Relaxed crystal structures

NbBr4 (C2/m), relaxed in r2SCAN+D4:
{"group": "C2/m", "cell": {"a": 12.571, "b": 7.18, "c": 8.739, "beta": 131.41}, "sites": [["Nb", "4g", 0, 0.2161, 0], ["Br", "4i", 0.2156, 0, 0.1777], ["Br", "4i", 0.3128, 0, 0.8449], ["Br", "8j", 0.0307, 0.2448, 0.3088]]}

Nb2O2Br3Cl (P1), relaxed in r2SCAN+D4:
{"group": "P1", "cell": {"a": 7.323, "b": 3.881, "c": 6.924, "alpha": 90.02, "beta": 105.1, "gamma": 74.61}, "sites": [["Nb", "1a", 0, 0.035, 0.215], ["Nb", "1a", 0.0012, 0.034, 0.7803], ["O", "1a", -0.0022, 0.5023, 0.2215], ["O", "1a", 0.0008, 0.5006, 0.7731], ["Br", "1a", 0.3074, 0.8444, 0.0838], ["Br", "1a", 0.6916, 0.1494, 0.9115], ["Br", "1a", 0.267, 0.8558, 0.5699], ["Cl", "1a", 0.7613, 0.1107, 0.4324]]}

TaNbO2Br4 (P1), relaxed in r2SCAN+D4:
{"group": "P1", "cell": {"a": 7.381, "b": 3.849, "c": 7.005, "alpha": 90.35, "beta": 104.8, "gamma": 74.79}, "sites": [["Nb", "1a", 0, 0.025, 0.213], ["Ta", "1a", 0.0009, 0.0033, 0.7861], ["O", "1a", -0.001, 0.5035, 0.2219], ["O", "1a", 0.0017, 0.5009, 0.7783], ["Br", "1a", 0.3065, 0.8474, 0.0796], ["Br", "1a", 0.6945, 0.153, 0.9135], ["Br", "1a", 0.259, 0.8683, 0.5697], ["Br", "1a", 0.7416, 0.1275, 0.4328]]}

Nb2O2Br3Cl (P1), relaxed in r2SCAN+D4:
{"group": "P1", "cell": {"a": 7.178, "b": 3.881, "c": 6.966, "alpha": 89.99, "beta": 104.09, "gamma": 74.24}, "sites": [["Nb", "1a", 0, 0.035, 0.2137], ["Nb", "1a", 0.0004, 0.0354, 0.787], ["O", "1a", -0.0022, 0.5026, 0.2206], ["O", "1a", -0.0006, 0.5021, 0.7794], ["Br", "1a", 0.3147, 0.8393, 0.0795], ["Cl", "1a", 0.7099, 0.1425, 0.9267], ["Br", "1a", 0.2655, 0.8573, 0.5667], ["Br", "1a", 0.7319, 0.1254, 0.4338]]}

Nb2O2IBr3 (P1), relaxed in r2SCAN+D4:
{"group": "P1", "cell": {"a": 7.67, "b": 3.887, "c": 7.125, "alpha": 90.01, "beta": 105.34, "gamma": 75.45}, "sites": [["Nb", "1a", 0, 0.035, 0.215], ["Nb", "1a", 0.0013, 0.0336, 0.7855], ["O", "1a", 0.0009, 0.5016, 0.2214], ["O", "1a", 0.0036, 0.4997, 0.78], ["Br", "1a", 0.2929, 0.8516, 0.0854], ["I", "1a", 0.6788, 0.1586, 0.9075], ["Br", "1a", 0.2492, 0.8679, 0.5697], ["Br", "1a", 0.7565, 0.1119, 0.4312]]}

NbOBr2 (Cm), relaxed in rev-vdW-DF2:
{"group": "Cm", "cell": {"a": 5.204, "b": 13.546, "c": 5.193, "beta": 95.55}, "sites": [["Nb", "2a", 0, 0, 0], ["Nb", "2a", 0.4349, 0, 0.4349], ["O", "2a", 0.2098, 0, 0.7336], ["O", "2a", 0.7009, 0, 0.2247], ["Br", "4b", 0.1996, 0.1535, 0.2352], ["Br", "4b", 0.2033, 0.3637, 0.7316]]}

NbOBr2 (Imm2), relaxed in r2SCAN+D4:
{"group": "Imm2", "cell": {"a": 14.543, "b": 7.014, "c": 3.881}, "sites": [["Nb", "4d", 0, 0.2139, 0.035], ["O", "4d", 0, 0.2212, 0.5018], ["Br", "4c", 0.1445, 0, 0.9975], ["Br", "4c", 0.378, 0, 0.491]]}
